Relaxed structures: In0.3125Ga0.6875As0.75Sb0.25/Al0.6875Ga0.3125As0.4375Sb0.5625 on InP(001)

Each layer is strained to the substrate's lattice, and an alloy is one quasirandom cell.

A superlattice of the two layers (Al18As30Ga21In9Sb18), relaxed in r2SCAN:
96
Lattice="8.3226 0 0 0 8.3226 0 0 0 35.6808" pbc="T T T"
Ga 4.206 0.078 0.625
Ga 4.126 4.058 0.638
Ga 0.028 4.163 0.606
In 8.27 8.307 0.652
As 2.199 0.033 2.004
As 2.08 4.113 2.009
Sb 6.234 4.209 2.187
As 6.109 8.275 2.158
In 2.209 6.256 3.537
In 2.112 2.043 3.666
Ga 6.091 6.363 3.674
In 6.219 1.964 3.807
Sb 8.258 6.392 5.118
As 0.04 1.896 5.267
As 4.209 6.296 5.254
As 4.13 2.052 5.358
In 8.314 4.092 6.618
Ga 4.174 4.194 6.587
Ga 0.011 0.036 6.85
Ga 4.159 8.321 6.774
As 2.099 0.004 8.202
As 6.232 0.014 8.22
Sb 2.185 4.175 8.246
Sb 6.14 4.161 8.268
Ga 2.129 1.976 9.687
Ga 6.203 1.987 9.714
Ga 6.215 6.347 9.704
Ga 2.113 6.363 9.676
As 0.014 2.107 11.017
As 0.023 6.224 11.002
As 4.157 2.005 11.122
As 4.141 6.319 11.105
Ga 0.082 4.176 12.383
Ga 4.087 4.161 12.381
Ga 4.159 -0.001 12.575
In 8.315 8.313 12.591
As 2.097 4.148 13.828
Sb 6.232 4.237 13.876
As 2.19 0.02 14.014
As 6.124 8.252 14.044
In 2.191 6.198 15.483
Ga 6.139 6.293 15.49
In 6.207 2.043 15.558
In 2.12 2.129 15.55
Sb 8.223 6.243 17.048
As 8.306 2.087 17.101
As 4.282 6.227 17.092
As 4.182 2.103 17.193
Al 8.221 0.107 18.529
Al 8.207 4.058 18.537
Al 4.287 4.184 18.518
Al 4.276 8.308 18.477
Sb 2.092 0.014 19.968
As 6.24 0.034 19.985
Sb 2.082 4.149 20.002
As 6.248 4.128 20.015
Ga 6.303 6.246 21.346
Al 6.232 2.075 21.433
Al 1.966 6.262 21.537
Al 2.104 2.06 21.601
As 4.214 2.055 22.903
As 8.284 2.063 22.859
Sb 4.199 6.255 22.934
As 8.248 6.266 22.881
Ga 8.293 4.158 24.215
Ga 8.236 0.012 24.296
Ga 4.178 4.042 24.346
Al 4.28 0.123 24.424
As 6.294 0.055 25.83
Sb 2.046 0.032 25.859
Sb 2.034 4.121 25.853
Sb 6.28 4.13 25.856
Al 6.257 6.367 27.239
Al 6.353 1.976 27.368
Ga 2.076 6.241 27.396
Al 1.935 2.069 27.523
Sb 4.204 2.044 28.906
As 8.241 2.049 28.935
Sb 4.222 6.27 28.905
Sb 8.27 6.253 28.92
Al 8.211 0.101 30.436
Al 8.195 4.04 30.385
Al 4.301 4.153 30.467
Al 4.28 8.322 30.555
Sb 2.064 4.104 31.876
As 6.273 4.114 31.928
Sb 2.042 0.044 31.953
As 6.289 0.025 31.991
Ga 6.331 6.201 33.305
Al 6.25 2.1 33.405
Al 1.949 6.213 33.416
Al 2.088 2.097 33.577
As 8.282 2.165 34.841
As 8.284 6.147 34.815
Sb 4.174 6.223 34.825
As 4.213 2.077 34.86
